Relaxed structures from a DFT study of interstitial H at the P core of the 90° Shockley partial in InP (F-43m)

They can include metastable forms and reference structures, such as a clean host or a free molecule. Learned potentials proposed many of the starting structures, and made any amorphous part.

The defect in the dipole's cell (HIn288P288, charge -1), relaxed in r2SCAN:
577
Lattice="20.4103 -20.5032 0.021 22.9027 20.5032 -0.0398 0 0 16.707" pbc="T T T"
P 21.233 -17.528 0.028
In 23.627 -16.667 0.026
P 16.3 -14.092 0.027
P 23.514 -14.11 0.012
In 18.719 -13.235 0.022
P 11.42 -10.673 0.035
P 18.68 -10.674 0.012
In 21.095 -9.824 0.005
In 30.656 -6.507 -0.001
In 8.949 -6.372 0.028
P 8.854 -3.818 0.028
In 3.967 -2.985 0.023
P 39.699 -0.436 -0.003
In 1.137 0.42 0.023
In 8.196 0.402 0.043
In 17.379 3.912 -0.013
P 24.601 6.417 -0.016
P 31.889 6.361 0.029
P 17.443 6.454 -0.005
In 34.316 7.247 -0.024
In 19.831 7.3 -0.014
In 27.023 7.258 -0.011
P 19.836 9.85 -0.002
P 27.054 9.819 -0.005
In 15.039 10.656 0.02
In 22.234 10.701 -0.011
In 29.472 10.676 0.013
P 29.441 13.239 -0.003
P 22.18 13.255 -0.007
In 17.355 14.109 0.016
In 24.584 14.103 -0.011
P 24.46 16.658 -0.018
In 19.598 17.516 0.003
P 37.631 -3.845 0.06
In 33.004 -3.073 0.146
P 3.559 -0.446 0.083
In 37.231 0.314 0.09
P 14.989 13.199 0.07
In 14.543 0.599 0.193
P 33.636 -0.705 0.56
In 12.059 0.597 1.468
P 12.75 -3.723 1.935
In 12.669 -6.3 2.038
P 29.822 -0.573 1.994
P 22.936 -0.427 2.041
In 25.386 0.431 1.961
P 11.432 3.039 2.017
P 25.702 2.982 2.044
In 28.158 3.803 2.047
In 6.767 3.893 2.04
In 13.792 3.947 2.043
In 9.076 7.281 2.027
P 17.642 -17.514 2.125
In 20.05 -16.657 2.12
P 19.925 -14.099 2.108
P 27.094 -14.065 2.069
In 15.103 -13.201 2.121
In 22.33 -13.249 2.101
P 22.281 -10.693 2.092
P 29.457 -10.683 2.067
P 15.055 -10.643 2.106
In 31.869 -9.889 2.076
In 10.212 -9.769 2.126
In 17.488 -9.803 2.104
In 24.68 -9.837 2.086
P 31.855 -7.357 2.071
P 24.692 -7.287 2.079
P 10.23 -7.184 2.114
P 17.518 -7.242 2.103
In 27.092 -6.457 2.071
In 19.945 -6.396 2.09
P 27.151 -3.907 2.059
P 5.227 -3.821 2.124
P 20.089 -3.838 2.09
In 29.545 -3.11 2.054
In 22.514 -2.966 2.065
In 15.274 -2.927 2.058
P 15.903 -0.442 2.112
In 4.802 0.426 2.15
In 18.271 0.431 2.096
In 40.892 0.428 2.075
P 4.405 2.972 2.088
P 18.506 2.988 2.073
In 20.896 3.863 2.069
In 36.2 3.956 2.111
P 21.003 6.42 2.074
P 28.246 6.376 2.07
P 35.552 6.403 2.095
P 13.847 6.479 2.074
In 30.678 7.222 2.13
In 16.247 7.281 2.082
In 23.405 7.284 2.073
P 16.244 9.824 2.1
P 23.435 9.842 2.08
P 30.707 9.806 2.1
In 18.629 10.693 2.085
In 25.845 10.697 2.081
P 18.573 13.243 2.088
P 25.811 13.257 2.082
In 20.963 14.098 2.082
In 28.226 14.123 2.087
P 20.837 16.647 2.074
In 23.224 17.507 2.069
P 22.89 20.057 2.067
In 34.219 -6.443 2.191
In 7.648 -2.919 2.154
In 36.479 -2.871 2.153
P 36.016 -0.38 2.178
P 32.6 2.692 2.194
H 34.027 2.668 2.173
P 34.149 -3.912 2.279
P 7.254 -0.38 2.263
In 32.202 0.139 2.421
P 12.322 -0.423 3.856
P 30.633 -4.081 4.124
In 11.641 -2.885 4.094
P 26.383 -0.449 4.13
In 28.767 0.41 4.062
In 37.445 0.382 4.058
P 14.927 2.974 4.114
In 10.275 3.939 4.117
In 24.499 3.856 4.135
P 10.267 6.48 4.118
P 21.244 -17.522 4.211
In 23.642 -16.666 4.201
P 16.318 -14.08 4.207
P 23.519 -14.11 4.19
In 25.913 -13.256 4.175
In 18.735 -13.229 4.198
P 11.421 -10.682 4.207
P 18.689 -10.672 4.189
P 25.858 -10.705 4.172
In 28.257 -9.878 4.159
In 13.834 -9.763 4.193
In 21.102 -9.824 4.182
P 21.132 -7.268 4.175
P 28.244 -7.34 4.158
P 13.857 -7.181 4.161
In 30.659 -6.597 4.159
In 16.307 -6.361 4.188
In 23.536 -6.405 4.167
In 9.027 -6.241 4.204
P 23.658 -3.85 4.16
P 37.703 -3.859 4.184
P 16.422 -3.799 4.19
P 9.067 -3.636 4.211
In 3.941 -2.994 4.203
In 18.888 -2.961 4.171
In 26.063 -2.997 4.152
P 3.564 -0.449 4.195
P 19.348 -0.43 4.224
P 39.862 -0.436 4.224
In 1.16 0.428 4.184
In 14.717 0.402 4.189
In 21.776 0.441 4.155
P 29.315 2.932 4.182
P 22.08 2.992 4.151
P 7.886 3.102 4.151
In 17.312 3.841 4.152
In 39.395 3.862 4.212
P 31.891 6.314 4.232
P 17.41 6.399 4.167
P 24.615 6.419 4.153
In 34.312 7.235 4.215
In 12.663 7.296 4.161
In 19.802 7.267 4.161
In 27.035 7.276 4.153
P 12.649 9.833 4.162
P 19.822 9.822 4.167
P 27.079 9.846 4.163
In 15.05 10.653 4.189
In 22.219 10.686 4.168
In 29.5 10.727 4.176
P 15.022 13.191 4.223
P 22.17 13.24 4.171
P 29.508 13.308 4.168
In 17.389 14.099 4.181
In 24.572 14.093 4.168
P 24.442 16.647 4.164
In 19.666 17.515 4.179
P 36.979 2.962 4.272
In 32.938 -3.132 4.389
In 8.371 0.585 4.392
In 31.809 3.726 4.393
P 32.249 -0.646 5.019
In 10.855 0.588 5.657
P 30.188 -0.652 5.907
In 27.111 -6.453 6.248
P 27.189 -3.901 6.238
In 29.59 -3.14 6.2
In 22.504 -2.977 6.248
P 36.247 -0.451 6.165
In 25.303 0.461 6.234
P 11.442 3.036 6.178
P 18.482 2.983 6.245
P 25.664 3.004 6.242
In 13.829 3.862 6.218
In 20.885 3.85 6.235
In 28.099 3.859 6.233
P 13.843 6.417 6.229
P 20.997 6.411 6.247
In 9.078 7.278 6.218
In 23.402 7.272 6.24
P 17.67 -17.51 6.345
In 20.073 -16.647 6.313
P 19.929 -14.091 6.293
P 27.094 -14.068 6.278
In 15.095 -13.213 6.291
In 22.336 -13.243 6.281
P 22.288 -10.686 6.273
P 29.459 -10.68 6.252
P 15.058 -10.649 6.272
In 31.863 -9.867 6.274
In 10.214 -9.767 6.293
In 17.485 -9.808 6.275
In 24.687 -9.827 6.257
P 17.523 -7.251 6.262
P 24.706 -7.275 6.255
P 31.855 -7.33 6.273
P 10.229 -7.182 6.289
In 34.247 -6.498 6.334
In 19.946 -6.401 6.261
In 12.667 -6.298 6.273
P 5.205 -3.85 6.282
P 20.084 -3.847 6.251
P 12.737 -3.716 6.275
In 36.533 -3.007 6.269
In 7.614 -2.926 6.278
In 15.241 -2.909 6.3
P 7.006 -0.437 6.326
P 22.907 -0.437 6.253
In 4.639 0.421 6.321
In 18.112 0.439 6.298
In 40.985 0.445 6.299
P 4.394 2.979 6.278
In 6.768 3.885 6.267
In 35.671 3.87 6.314
P 28.231 6.418 6.251
P 35.574 6.424 6.29
In 16.233 7.263 6.255
In 30.669 7.255 6.292
P 16.241 9.811 6.273
P 23.43 9.831 6.253
P 30.702 9.831 6.269
In 18.631 10.673 6.257
In 25.842 10.682 6.252
P 18.587 13.222 6.26
P 25.801 13.24 6.254
In 20.975 14.092 6.267
In 28.215 14.102 6.251
P 20.857 16.643 6.271
In 23.244 17.512 6.267
P 22.979 20.07 6.283
P 34.205 -3.955 6.415
P 15.654 -0.374 6.414
P 33.256 2.92 6.409
In 33.906 0.417 6.694
P 10.583 -0.439 8.032
In 29.098 0.429 8.113
P 26.607 -0.431 8.224
P 25.881 -10.651 8.348
In 28.287 -9.82 8.337
P 28.306 -7.267 8.338
P 13.889 -7.23 8.337
In 23.543 -6.399 8.343
P 30.788 -3.873 8.324
P 16.471 -3.841 8.346
P 23.68 -3.838 8.332
In 18.912 -2.982 8.346
In 26.089 -2.962 8.312
In 11.269 -2.906 8.268
P 19.342 -0.448 8.339
In 37.372 0.388 8.255
In 21.739 0.451 8.321
P 7.945 2.978 8.331
P 22.057 2.999 8.333
P 29.389 2.972 8.275
P 15.006 3.107 8.329
In 10.303 3.893 8.277
In 17.377 3.911 8.337
In 24.473 3.872 8.328
P 10.264 6.439 8.298
P 24.595 6.427 8.338
P 17.443 6.454 8.343
In 12.665 7.251 8.316
In 19.831 7.299 8.339
In 27.017 7.268 8.344
P 12.655 9.791 8.323
P 27.051 9.828 8.348
In 22.236 10.696 8.347
P 29.439 13.244 8.348
In 17.392 14.048 8.35
P 21.254 -17.521 8.405
In 23.644 -16.654 8.389
P 16.293 -14.086 8.387
P 23.529 -14.096 8.37
In 18.714 -13.235 8.379
In 25.911 -13.199 8.351
P 11.415 -10.663 8.389
P 18.679 -10.674 8.368
In 13.842 -9.798 8.367
In 21.095 -9.821 8.359
P 21.132 -7.261 8.353
In 8.948 -6.368 8.38
In 16.328 -6.394 8.355
In 30.71 -6.436 8.351
P 37.691 -3.91 8.363
P 8.853 -3.815 8.381
In 3.977 -2.988 8.389
P 39.775 -0.447 8.354
In 1.187 0.431 8.438
In 8.196 0.402 8.399
P 36.897 2.938 8.38
In 31.876 3.769 8.429
In 39.308 3.857 8.371
P 31.886 6.354 8.377
In 34.305 7.259 8.372
P 19.836 9.849 8.351
In 15.046 10.639 8.364
In 29.47 10.682 8.359
P 15.008 13.184 8.41
P 22.185 13.249 8.358
In 24.59 14.099 8.351
P 24.47 16.653 8.356
In 19.643 17.496 8.355
P 3.594 -0.446 8.465
In 14.543 0.597 8.546
In 33.197 -3.086 8.577
P 33.941 -0.614 9.182
In 12.059 0.595 9.82
P 35.968 -0.611 10.158
P 12.749 -3.72 10.289
P 29.991 -0.501 10.274
In 25.367 0.446 10.313
P 27.095 -14.062 10.424
P 22.289 -10.685 10.444
P 29.454 -10.685 10.421
In 31.865 -9.905 10.426
In 24.689 -9.823 10.438
P 31.845 -7.371 10.422
P 24.715 -7.268 10.429
In 19.937 -6.403 10.442
In 27.118 -6.426 10.419
In 12.669 -6.297 10.392
P 27.211 -3.868 10.397
P 20.083 -3.843 10.441
In 22.506 -2.966 10.413
In 29.611 -3.047 10.396
In 15.271 -2.926 10.413
P 22.925 -0.425 10.393
P 4.418 2.973 10.448
P 11.433 3.037 10.369
P 18.5 2.991 10.427
P 25.701 2.993 10.393
In 35.545 3.708 10.448
In 28.161 3.816 10.394
In 6.776 3.895 10.396
In 13.793 3.943 10.395
In 20.889 3.869 10.427
P 35.511 6.313 10.438
P 21 6.426 10.433
P 28.241 6.387 10.42
P 13.848 6.475 10.425
In 9.077 7.278 10.38
In 16.25 7.272 10.434
In 23.403 7.286 10.432
P 23.434 9.843 10.44
P 30.704 9.822 10.447
In 18.632 10.683 10.445
In 25.846 10.697 10.44
P 25.813 13.256 10.444
In 20.965 14.092 10.446
In 28.229 14.12 10.444
In 23.222 17.508 10.437
P 22.858 20.057 10.445
P 17.64 -17.509 10.485
In 20.049 -16.649 10.481
P 19.924 -14.094 10.464
In 15.032 -13.267 10.471
In 22.33 -13.242 10.455
P 15.036 -10.687 10.459
In 10.211 -9.759 10.48
In 17.464 -9.824 10.457
P 17.511 -7.257 10.456
P 10.229 -7.176 10.467
In 34.227 -6.545 10.546
P 5.233 -3.824 10.487
In 36.509 -3.123 10.469
In 7.653 -2.921 10.512
P 15.9 -0.441 10.468
In 4.823 0.428 10.527
In 18.266 0.435 10.454
In 40.857 0.44 10.467
In 30.672 7.241 10.466
P 16.247 9.815 10.45
P 18.575 13.235 10.458
P 20.833 16.646 10.451
P 7.27 -0.381 10.626
P 33.026 2.875 10.56
P 34.163 -4.013 10.699
In 32.307 0.395 10.87
P 12.323 -0.421 12.21
In 28.805 0.413 12.331
In 11.644 -2.884 12.449
P 26.416 -0.443 12.449
P 23.516 -14.11 12.542
In 18.704 -13.25 12.548
In 25.91 -13.256 12.529
P 18.676 -10.689 12.539
P 25.854 -10.706 12.524
In 28.252 -9.881 12.513
In 13.834 -9.767 12.536
In 21.09 -9.833 12.531
P 21.13 -7.275 12.523
P 28.238 -7.342 12.509
P 13.857 -7.184 12.513
In 30.654 -6.611 12.514
In 16.307 -6.364 12.539
In 23.535 -6.406 12.512
P 30.621 -4.092 12.465
P 16.422 -3.801 12.543
P 23.663 -3.85 12.498
In 18.887 -2.961 12.523
In 26.068 -2.991 12.478
P 39.559 -0.437 12.473
In 14.716 0.404 12.545
In 21.776 0.442 12.512
In 37.064 0.403 12.474
P 29.345 2.937 12.503
P 14.926 2.975 12.47
P 22.077 2.993 12.503
P 36.851 2.963 12.523
P 7.89 3.099 12.506
In 17.311 3.842 12.509
In 39.288 3.833 12.512
In 10.278 3.934 12.471
In 24.495 3.857 12.485
P 17.409 6.401 12.525
P 24.616 6.419 12.508
P 10.266 6.474 12.469
In 34.307 7.239 12.52
In 12.662 7.285 12.513
In 19.8 7.27 12.522
In 27.037 7.275 12.509
P 12.646 9.82 12.512
P 19.819 9.827 12.534
P 27.081 9.844 12.52
In 15.053 10.618 12.548
In 22.217 10.686 12.528
In 29.501 10.728 12.53
P 22.167 13.242 12.536
P 29.512 13.308 12.525
In 24.571 14.093 12.528
P 24.438 16.647 12.527
In 19.613 17.523 12.527
P 21.253 -17.525 12.558
In 23.649 -16.664 12.554
P 16.282 -14.107 12.552
P 11.42 -10.678 12.557
In 9.03 -6.241 12.561
P 37.664 -3.871 12.598
P 9.071 -3.637 12.569
In 3.94 -2.996 12.561
P 3.55 -0.452 12.553
P 19.348 -0.43 12.579
In 1.142 0.423 12.551
In 31.836 3.782 12.625
P 31.874 6.361 12.575
P 15.021 13.15 12.593
In 17.377 14.078 12.553
In 32.915 -3.148 12.765
In 8.382 0.584 12.753
P 32.195 -0.656 13.285
In 10.862 0.588 14.018
P 30.152 -0.678 14.208
In 29.549 -3.171 14.538
P 11.444 3.037 14.535
P 17.641 -17.524 14.619
In 20.05 -16.665 14.639
P 19.912 -14.106 14.637
P 27.089 -14.075 14.63
In 22.32 -13.255 14.63
In 15.086 -13.223 14.641
P 15.055 -10.656 14.62
P 22.275 -10.697 14.622
P 29.449 -10.695 14.603
In 31.854 -9.89 14.624
In 10.218 -9.77 14.645
In 17.482 -9.813 14.625
In 24.674 -9.838 14.608
P 31.832 -7.359 14.626
P 17.524 -7.255 14.612
P 24.69 -7.285 14.604
P 10.232 -7.184 14.645
In 27.094 -6.465 14.599
In 19.947 -6.404 14.611
In 12.669 -6.298 14.624
P 5.208 -3.853 14.635
P 27.149 -3.913 14.575
P 20.09 -3.849 14.599
P 12.74 -3.716 14.629
In 22.512 -2.979 14.593
In 7.616 -2.928 14.632
P 22.929 -0.44 14.595
P 36.051 -0.442 14.619
In 25.335 0.449 14.57
In 40.797 0.413 14.579
P 4.396 2.976 14.629
P 18.483 2.984 14.601
P 25.67 2.996 14.582
In 20.887 3.849 14.591
In 28.106 3.84 14.56
In 35.627 3.847 14.631
In 6.768 3.88 14.62
In 13.831 3.864 14.575
P 13.843 6.418 14.586
P 20.998 6.41 14.603
P 28.235 6.403 14.604
P 35.568 6.408 14.607
In 9.074 7.266 14.57
In 16.233 7.262 14.616
In 23.404 7.269 14.597
In 30.664 7.265 14.646
P 16.239 9.808 14.642
P 23.433 9.828 14.609
P 30.702 9.837 14.626
In 18.623 10.687 14.622
In 25.844 10.678 14.608
P 18.567 13.24 14.643
P 25.803 13.237 14.609
In 20.955 14.108 14.619
In 28.217 14.098 14.606
P 20.819 16.665 14.619
In 23.21 17.521 14.611
P 22.846 20.071 14.589
In 34.222 -6.528 14.689
In 36.443 -2.987 14.676
In 15.244 -2.909 14.654
P 7.007 -0.439 14.678
In 4.641 0.418 14.669
In 18.114 0.439 14.654
P 33.202 2.956 14.699
P 34.146 -4.004 14.776
P 15.655 -0.373 14.769
In 33.621 0.435 15.07
P 10.584 -0.44 16.389
In 29.134 0.387 16.467
In 11.27 -2.908 16.622
P 26.619 -0.445 16.571
P 29.356 2.946 16.619
In 10.303 3.893 16.633
In 25.897 -13.22 16.703
P 25.858 -10.676 16.699
In 28.262 -9.857 16.69
In 13.844 -9.795 16.71
P 21.128 -7.264 16.706
P 28.256 -7.315 16.691
P 13.892 -7.228 16.689
In 16.332 -6.392 16.705
In 23.537 -6.404 16.696
P 30.653 -3.974 16.67
P 16.477 -3.84 16.698
P 23.671 -3.843 16.684
In 18.921 -2.983 16.696
In 26.08 -2.971 16.666
P 19.355 -0.449 16.689
In 21.758 0.443 16.668
P 36.949 2.928 16.657
P 7.944 2.976 16.686
P 22.067 2.992 16.683
P 15.008 3.109 16.686
In 31.81 3.788 16.676
In 39.368 3.843 16.675
In 24.485 3.861 16.676
P 10.263 6.439 16.652
In 12.663 7.254 16.672
P 12.652 9.793 16.68
